Relaxed surfaces of Sr2NbO4 (I4/mmm)

Miller indices refer to the conventional cell with roughly a = 4.1 Å, c = 12.7 Å. A slab's termination, or an adsorbate's site, needn't be the most stable one. Unless it was free, the lattice is the bulk crystal's, which may come from another functional.

A (001) slab (2 Nb, 8 O and 4 Sr atoms, net moment 0.2 μB), relaxed in r2SCAN:
14
Lattice="4.0062 0 0 0 4.0062 0 0 0 25.933" pbc="T T F"
O 0 0 7.786
Sr 2.003 2.003 7.924
Nb 0 0 9.774
O 2.003 0 9.789
O 0 2.003 9.789
Sr 2.003 2.003 11.652
O 0 0 11.86
O 2.003 2.003 14.073
Sr 0 0 14.282
O 2.003 0 16.143
O 0 2.003 16.143
Nb 2.003 2.003 16.159
Sr 0 0 18.011
O 2.003 2.003 18.146

A (001) slab with F added as an adsorbate (1 F, 8 Nb, 32 O and 16 Sr atoms, net moment 1 μB), relaxed in r2SCAN with the first 28 atoms held:
57
Lattice="8.0124 0 0 0 8.0124 0 0 0 25.933" pbc="T T F"
O 0 0 6.536
O 4.006 0 6.536
O 0 4.006 6.536
O 4.006 4.006 6.536
Sr 2.003 2.003 6.672
Sr 6.009 2.003 6.672
Sr 2.003 6.009 6.672
Sr 6.009 6.009 6.672
Nb 0 0 8.524
O 2.003 0 8.539
Nb 4.006 0 8.524
O 6.009 0 8.539
O 0 2.003 8.539
O 4.006 2.003 8.539
Nb 0 4.006 8.524
O 2.003 4.006 8.539
Nb 4.006 4.006 8.524
O 6.009 4.006 8.539
O 0 6.009 8.539
O 4.006 6.009 8.539
Sr 2.003 2.003 10.401
Sr 6.009 2.003 10.401
Sr 2.003 6.009 10.401
Sr 6.009 6.009 10.401
O 0 0 10.609
O 4.006 0 10.609
O 0 4.006 10.609
O 4.006 4.006 10.609
O 1.738 2.003 12.826
O 6.274 2.003 12.826
O 2.065 6.009 12.831
O 5.947 6.009 12.831
Sr 0 0.009 13.033
Sr 0 3.997 13.033
Sr 4.006 4.14 13.032
Sr 4.006 7.879 13.032
O 4.006 2.003 14.42
Nb 2.034 2.003 14.842
Nb 5.978 2.003 14.841
O 2.011 4.013 14.878
O 6.001 4.013 14.878
O 0 6.009 14.871
O 2.011 8.006 14.878
O 6.001 8.006 14.878
Nb 1.979 6.009 14.954
O 4.006 6.009 14.962
Nb 6.033 6.009 14.954
O 0 2.003 15.134
Sr 4.006 0.006 16.728
O 2.452 2.003 16.728
O 5.56 2.003 16.728
Sr 4.006 4 16.728
Sr 0 0.098 16.884
Sr 0 3.908 16.884
O 1.976 6.009 16.937
O 6.036 6.009 16.937
F 0 2.003 18.269

A (001) slab (8 Nb, 32 O and 16 Sr atoms), relaxed in r2SCAN with the first 28 atoms held:
56
Lattice="8.0124 0 0 0 8.0124 0 0 0 25.933" pbc="T T F"
O 0 0 6.536
O 4.006 0 6.536
O 0 4.006 6.536
O 4.006 4.006 6.536
Sr 2.003 2.003 6.672
Sr 6.009 2.003 6.672
Sr 2.003 6.009 6.672
Sr 6.009 6.009 6.672
Nb 0 0 8.524
O 2.003 0 8.539
Nb 4.006 0 8.524
O 6.009 0 8.539
O 0 2.003 8.539
O 4.006 2.003 8.539
Nb 0 4.006 8.524
O 2.003 4.006 8.539
Nb 4.006 4.006 8.524
O 6.009 4.006 8.539
O 0 6.009 8.539
O 4.006 6.009 8.539
Sr 2.003 2.003 10.401
Sr 6.009 2.003 10.401
Sr 2.003 6.009 10.401
Sr 6.009 6.009 10.401
O 0 0 10.609
O 4.006 0 10.609
O 0 4.006 10.609
O 4.006 4.006 10.609
O 1.789 2.003 12.841
O 6.222 2.003 12.841
O 2.137 6.009 12.811
O 5.876 6.009 12.812
Sr 0 0.043 13.025
Sr 0 3.964 13.025
Sr 4.006 4.09 13.032
Sr 4.006 7.929 13.032
O 4.006 2.003 14.596
O 0 6.009 14.749
Nb 2.012 2.003 14.906
Nb 6.001 2.003 14.906
O 2.005 4.008 14.897
O 6.008 4.008 14.896
Nb 2.001 6.009 14.906
Nb 6.011 6.009 14.906
O 2.005 8.01 14.897
O 6.008 8.01 14.896
O 4.006 6.009 15.044
O 0 2.003 15.145
Sr 4.006 0.067 16.788
O 2.352 2.003 16.843
O 5.661 2.003 16.842
Sr 4.006 3.939 16.788
Sr 0.001 4.156 16.784
Sr 0.001 7.863 16.784
O 1.786 6.009 16.914
O 6.227 6.009 16.913
